Relaxed point defects in MgB9N (R-3m)

Each is one defect in a periodic cell, named by the atoms that it adds and removes. Nearby atoms may have rearranged, and its site needn't be the most stable one. Unless it was free, the lattice is the bulk crystal's, which may come from another functional.

One interstitial Au atom (AuB72Mg8N8, charge +2, atomic moments summing to 0.8 μB), loosely relaxed in HSE06:
89
Lattice="-5.4778 -3.1626 6.6623 0 6.3252 6.6623 -5.4778 3.1626 -6.6623" pbc="T T T"
B -5.532 4.215 -5.374
B -6.391 2.652 -5.321
B -4.614 2.664 -5.335
B -3.583 1.973 -4.085
B -7.409 2.056 -4.098
B -5.554 5.383 -4.106
Mg -6.084 2.824 -2.38
N -5.463 3.162 -0.536
B -5.462 1.671 -0.29
B -6.75 3.917 -0.285
B -4.173 3.894 -0.283
B -9.52 0.843 0.266
B -6.943 0.821 0.273
B -4.02 0.837 0.32
B -1.483 0.832 0.292
B -8.232 3.066 0.276
B -2.724 3.061 0.34
B -6.758 5.585 0.322
B -4.194 5.576 0.316
B -5.495 7.792 0.324
N -8.231 1.575 0.524
N -2.745 1.579 0.647
N -5.471 6.319 0.639
B -6.371 -0.523 1.339
B -4.613 -0.517 1.341
B -9.109 4.233 1.343
B -1.84 4.251 1.345
B -8.226 5.754 1.341
B -2.721 5.759 1.33
B -5.483 1.015 1.357
B -7.334 4.233 1.361
B -3.595 4.242 1.357
Mg -7.626 1.93 2.372
B -7.317 -1.136 2.586
B -3.654 -1.104 2.586
B -5.396 2.188 2.613
B -10.105 3.722 2.6
B -6.277 3.715 2.621
B -4.555 3.69 2.615
B -0.888 3.722 2.623
B -8.257 6.882 2.58
B -2.712 6.852 2.584
Mg -2.724 1.592 2.715
Mg -5.465 6.307 2.72
Au -9.579 0.783 3.312
Mg -5.498 -0.013 3.932
Mg -8.23 4.76 3.93
B -2.823 -0.613 4.034
Mg -2.75 4.739 3.957
B -3.586 7.339 4.049
B -7.416 7.35 4.027
B -8.136 -0.646 4.094
B -6.285 2.682 4.084
B -4.563 2.679 4.061
B -0.896 2.708 4.061
B -10.107 2.755 4.067
B -5.437 4.182 4.067
B -2.734 0.56 5.292
B -9.08 2.072 5.318
B -7.304 2.084 5.305
B -3.602 2.092 5.306
B -1.843 2.097 5.308
B -5.467 5.309 5.307
B -6.359 6.831 5.287
B -4.584 6.83 5.304
B -8.161 0.521 5.357
N -5.47 -0.004 5.999
N -8.222 4.743 6.008
N -2.751 4.734 6.024
B -5.49 -1.486 6.306
B -4.196 0.738 6.328
B -8.199 3.269 6.323
B -2.734 3.257 6.344
B -9.497 5.486 6.331
B -6.935 5.477 6.325
B -4.024 5.485 6.345
B -1.477 5.476 6.348
B -6.732 0.743 6.356
B -6.739 2.424 6.961
B -4.192 2.416 6.964
B -5.481 4.643 6.965
N -5.465 3.166 7.284
Mg -5.465 3.159 9.351
B -5.5 1.045 10.727
B -7.326 4.176 10.686
B -3.661 4.21 10.694
B -5.493 2.14 11.98
B -6.375 3.649 11.965
B -4.62 3.658 11.952

One interstitial Au atom (AuB72Mg8N8, charge +1), loosely relaxed in HSE06:
89
Lattice="-5.4778 -3.1626 6.6623 0 6.3252 6.6623 -5.4778 3.1626 -6.6623" pbc="T T T"
B -6.359 2.677 -5.304
B -4.6 2.685 -5.328
B -5.472 4.214 -5.328
B -3.607 2.15 -4.086
B -5.432 5.343 -4.076
B -7.335 2.026 -4.046
Mg -5.464 3.226 -2.727
N -5.477 3.175 -0.663
B -4.2 3.938 -0.354
B -5.475 1.699 -0.341
B -6.761 3.899 -0.308
B -9.501 0.856 0.297
B -6.933 0.852 0.297
B -4.028 0.872 0.275
B -1.45 0.869 0.272
B -8.222 3.061 0.316
B -2.745 3.111 0.267
B -6.761 5.584 0.328
B -4.2 5.62 0.286
B -5.482 7.822 0.318
N -2.738 1.619 0.526
N -8.217 1.581 0.624
N -5.484 6.346 0.64
B -6.357 -0.477 1.335
B -5.487 1.052 1.334
B -7.348 4.23 1.349
B -3.659 4.283 1.292
B -1.828 4.28 1.292
B -2.742 5.804 1.322
B -4.596 -0.483 1.356
B -9.094 4.229 1.352
B -8.221 5.75 1.357
Mg -2.695 0.966 2.402
B -4.703 3.725 2.529
B -0.788 3.716 2.535
B -2.738 6.988 2.55
B -3.617 -1.129 2.616
B -7.345 -1.01 2.577
B -5.528 2.181 2.586
B -10.043 3.677 2.606
B -6.398 3.676 2.604
B -8.218 6.87 2.609
Mg -8.218 1.619 2.695
Mg -5.464 6.283 2.707
Au -2.762 3.22 3.373
Mg -5.467 0.075 3.931
Mg -8.214 4.744 3.941
B -8.219 -0.497 4.023
B -10.043 2.686 4.039
B -6.409 2.689 4.033
B -3.62 7.508 4.022
B -2.74 -0.625 4.091
B -4.715 2.609 4.101
B -0.785 2.615 4.089
B -5.519 4.17 4.054
B -7.347 7.375 4.055
Mg -2.703 5.473 4.294
B -8.22 0.612 5.281
B -2.741 0.551 5.322
B -9.092 2.132 5.292
B -7.348 2.131 5.29
B -3.664 2.064 5.349
B -1.825 2.067 5.342
B -5.479 5.306 5.302
B -6.354 6.835 5.298
B -4.593 6.848 5.284
N -5.486 0.011 6
N -8.22 4.776 6.012
N -2.743 4.738 6.133
B -5.478 -1.463 6.322
B -6.762 0.778 6.308
B -8.216 3.296 6.328
B -9.504 5.505 6.336
B -6.933 5.502 6.336
B -4.202 0.731 6.357
B -2.739 3.245 6.377
B -4.031 5.492 6.374
B -1.452 5.487 6.379
B -6.76 2.459 6.949
B -4.2 2.417 6.992
B -5.482 4.66 6.979
N -5.475 3.184 7.301
Mg -5.463 3.131 9.365
B -5.446 1.009 10.713
B -3.611 4.213 10.718
B -7.332 4.353 10.682
B -6.362 3.689 11.948
B -5.479 2.144 11.965
B -4.602 3.673 11.96

One interstitial Au atom (AuB72Mg8N8, atomic moments summing to 0.6 μB), loosely relaxed in HSE06:
89
Lattice="-5.4778 -3.1626 6.6623 0 6.3252 6.6623 -5.4778 3.1626 -6.6623" pbc="T T T"
B -4.603 2.586 -5.357
B -5.525 4.191 -5.355
B -6.377 2.637 -5.336
B -7.4 2.05 -4.105
B -5.556 5.367 -4.104
Mg -6.1 2.948 -2.413
N -5.462 3.167 -0.541
B -5.459 1.674 -0.298
B -6.753 3.915 -0.283
B -4.166 3.911 -0.292
B -9.523 0.817 0.276
B -6.938 0.82 0.278
B -4.018 0.836 0.321
B -1.468 0.825 0.289
B -8.235 3.06 0.271
B -2.72 3.065 0.324
B -6.757 5.583 0.325
B -4.175 5.585 0.328
B -5.491 7.788 0.289
N -8.231 1.568 0.522
N -2.74 1.577 0.639
N -5.475 6.312 0.646
B -6.372 -0.53 1.343
B -4.612 -0.52 1.342
B -9.118 4.226 1.344
B -1.842 4.244 1.348
B -8.23 5.75 1.344
B -2.713 5.753 1.348
B -5.487 1.013 1.357
B -7.341 4.231 1.36
B -3.593 4.24 1.356
Mg -7.695 1.98 2.391
B -3.594 8.277 2.546
B -7.33 -1.141 2.594
B -3.65 -1.106 2.586
B -5.416 2.183 2.619
B -10.12 3.691 2.598
B -6.284 3.715 2.624
B -4.557 3.688 2.617
B -0.893 3.743 2.614
B -2.668 6.824 2.613
B -8.255 6.879 2.587
Mg -2.687 1.688 2.699
Mg -5.382 6.39 2.718
Au -9.554 0.754 3.319
Mg -5.576 -0.061 3.932
Mg -8.334 4.74 3.946
Mg -2.619 4.814 3.945
B -2.819 -0.608 4.026
B -7.399 7.367 4.028
B -8.112 -0.657 4.103
B -10.09 2.75 4.088
B -6.294 2.687 4.091
B -4.57 2.681 4.061
B -0.88 2.699 4.05
B -5.437 4.188 4.062
B -3.563 7.357 4.053
B -8.157 0.533 5.343
B -2.738 0.563 5.29
B -9.085 2.134 5.34
B -7.313 2.094 5.321
B -3.605 2.094 5.306
B -1.843 2.1 5.305
B -5.462 5.312 5.305
B -6.349 6.839 5.287
B -4.572 6.832 5.303
N -5.47 -0.011 6.003
N -8.214 4.741 6.007
N -2.75 4.731 6.019
B -5.49 -1.5 6.32
B -4.199 0.735 6.325
B -2.737 3.255 6.344
B -9.514 5.467 6.322
B -6.933 5.478 6.325
B -4.024 5.483 6.342
B -1.467 5.47 6.336
B -6.74 0.742 6.359
B -8.199 3.265 6.358
B -6.745 2.423 6.974
B -4.192 2.415 6.968
B -5.478 4.644 6.967
N -5.464 3.165 7.291
Mg -5.598 3.088 9.365
B -5.539 1.059 10.698
B -7.314 4.141 10.695
B -3.655 4.206 10.693
B -5.496 2.132 11.962
B -6.365 3.643 11.961
B -4.616 3.647 11.953

One interstitial Au atom (AuB72Mg8N8, charge -1), relaxed in HSE06:
89
Lattice="-5.4778 -3.1626 6.6623 0 6.3252 6.6623 -5.4778 3.1626 -6.6623" pbc="T T T"
B -6.372 2.638 -5.327
B -4.598 2.579 -5.347
B -5.526 4.195 -5.345
B -7.405 2.049 -4.105
B -5.545 5.362 -4.087
Mg -6.105 2.985 -2.423
N -5.463 3.168 -0.539
B -5.46 1.673 -0.299
B -6.755 3.915 -0.282
B -4.164 3.911 -0.299
B -9.524 0.815 0.282
B -6.936 0.821 0.279
B -4.019 0.838 0.323
B -1.462 0.827 0.292
B -8.234 3.062 0.271
B -2.715 3.067 0.314
B -6.756 5.582 0.327
B -4.17 5.586 0.319
B -5.486 7.79 0.291
N -8.231 1.568 0.52
N -2.737 1.577 0.637
N -5.472 6.311 0.645
B -6.373 -0.533 1.344
B -4.613 -0.519 1.342
B -9.122 4.226 1.346
B -3.594 4.238 1.35
B -1.845 4.244 1.342
B -8.231 5.75 1.346
B -2.713 5.749 1.341
B -5.49 1.014 1.359
B -7.343 4.23 1.362
Mg -7.719 1.996 2.4
B -7.329 -1.158 2.593
B -3.655 -1.109 2.588
B -5.42 2.183 2.62
B -10.132 3.693 2.599
B -6.284 3.717 2.626
B -4.556 3.688 2.614
B -0.91 3.795 2.629
B -2.634 6.786 2.624
B -8.259 6.877 2.591
B -3.586 8.269 2.556
Mg -2.643 1.754 2.691
Mg -5.332 6.402 2.718
Au -9.549 0.739 3.321
Mg -5.61 -0.102 3.933
B -2.821 -0.606 4.024
B -0.876 2.709 4.049
Mg -8.411 4.732 3.952
Mg -2.557 4.844 3.964
B -7.396 7.37 4.027
B -8.109 -0.668 4.092
B -10.091 2.738 4.071
B -6.289 2.691 4.091
B -4.565 2.685 4.057
B -5.431 4.192 4.059
B -3.548 7.348 4.054
B -8.153 0.526 5.332
B -2.737 0.564 5.288
B -9.088 2.138 5.33
B -7.316 2.091 5.312
B -3.604 2.095 5.305
B -1.841 2.103 5.305
B -5.462 5.314 5.304
B -6.348 6.842 5.286
B -4.569 6.832 5.302
N -5.471 -0.014 6.004
N -8.215 4.74 6.008
N -2.748 4.732 6.03
B -5.493 -1.504 6.329
B -4.199 0.734 6.323
B -2.736 3.253 6.346
B -9.517 5.464 6.331
B -6.934 5.479 6.322
B -4.025 5.485 6.343
B -1.464 5.47 6.347
B -6.745 0.738 6.356
B -8.203 3.26 6.356
B -6.747 2.42 6.963
B -4.191 2.414 6.967
B -5.479 4.646 6.965
N -5.465 3.164 7.281
Mg -5.656 3.047 9.347
B -5.577 1.098 10.684
B -7.297 4.093 10.684
B -3.655 4.206 10.696
B -5.495 2.134 11.968
B -6.361 3.64 11.968
B -4.614 3.647 11.959

One interstitial Au atom (AuB72Mg8N8, charge +3), loosely relaxed in HSE06:
89
Lattice="-5.4778 -3.1626 6.6623 0 6.3252 6.6623 -5.4778 3.1626 -6.6623" pbc="T T T"
B -5.541 4.236 -5.389
B -6.4 2.661 -5.313
B -4.615 2.708 -5.303
B -3.58 1.964 -4.081
B -7.414 2.067 -4.091
B -5.543 5.382 -4.106
Mg -6.108 2.85 -2.368
N -5.463 3.157 -0.532
B -5.464 1.667 -0.294
B -6.748 3.916 -0.279
B -4.177 3.878 -0.275
B -6.944 0.822 0.27
B -4.024 0.833 0.319
B -1.49 0.834 0.288
B -9.513 0.857 0.258
B -8.23 3.07 0.275
B -2.728 3.053 0.35
B -6.763 5.586 0.327
B -4.209 5.56 0.31
B -5.498 7.788 0.349
N -8.229 1.58 0.521
N -2.748 1.575 0.645
N -5.468 6.32 0.63
B -6.374 -0.523 1.335
B -4.618 -0.518 1.341
B -9.109 4.238 1.344
B -1.836 4.246 1.347
B -8.227 5.76 1.34
B -2.732 5.755 1.316
B -5.488 1.014 1.354
B -7.335 4.237 1.364
B -3.597 4.233 1.357
Mg -7.636 1.964 2.359
B -7.309 -1.149 2.576
B -3.657 -1.101 2.587
B -5.399 2.188 2.607
B -10.097 3.745 2.608
B -6.275 3.718 2.621
B -4.556 3.685 2.615
B -0.89 3.73 2.647
B -2.723 6.843 2.569
B -8.252 6.89 2.576
Mg -2.751 1.574 2.713
Mg -5.494 6.285 2.728
Au -9.582 0.769 3.307
Mg -5.491 0.012 3.924
Mg -8.198 4.796 3.932
B -2.83 -0.612 4.04
Mg -2.796 4.723 3.971
B -3.589 7.315 4.042
B -7.415 7.354 4.027
B -8.136 -0.652 4.101
B -6.282 2.672 4.076
B -4.562 2.676 4.059
B -0.904 2.716 4.071
B -10.104 2.752 4.056
B -5.441 4.175 4.071
B -2.733 0.562 5.294
B -9.076 2.028 5.289
B -7.293 2.074 5.299
B -3.599 2.094 5.305
B -1.841 2.096 5.313
B -5.467 5.304 5.307
B -6.358 6.831 5.284
B -4.584 6.824 5.303
B -8.146 0.496 5.368
N -5.466 -0.002 5.998
N -8.223 4.738 6.024
N -2.747 4.735 6.034
B -5.485 -1.48 6.294
B -4.193 0.742 6.326
B -8.193 3.269 6.304
B -2.734 3.261 6.346
B -9.479 5.498 6.339
B -6.929 5.478 6.322
B -4.022 5.482 6.349
B -6.722 0.74 6.358
B -1.48 5.481 6.357
B -6.734 2.417 6.953
B -4.194 2.418 6.959
B -5.481 4.639 6.963
N -5.468 3.164 7.276
Mg -5.422 3.178 9.337
B -5.482 1.044 10.744
B -7.321 4.164 10.661
B -3.658 4.211 10.693
B -5.48 2.138 11.997
B -6.374 3.647 11.963
B -4.614 3.662 11.951
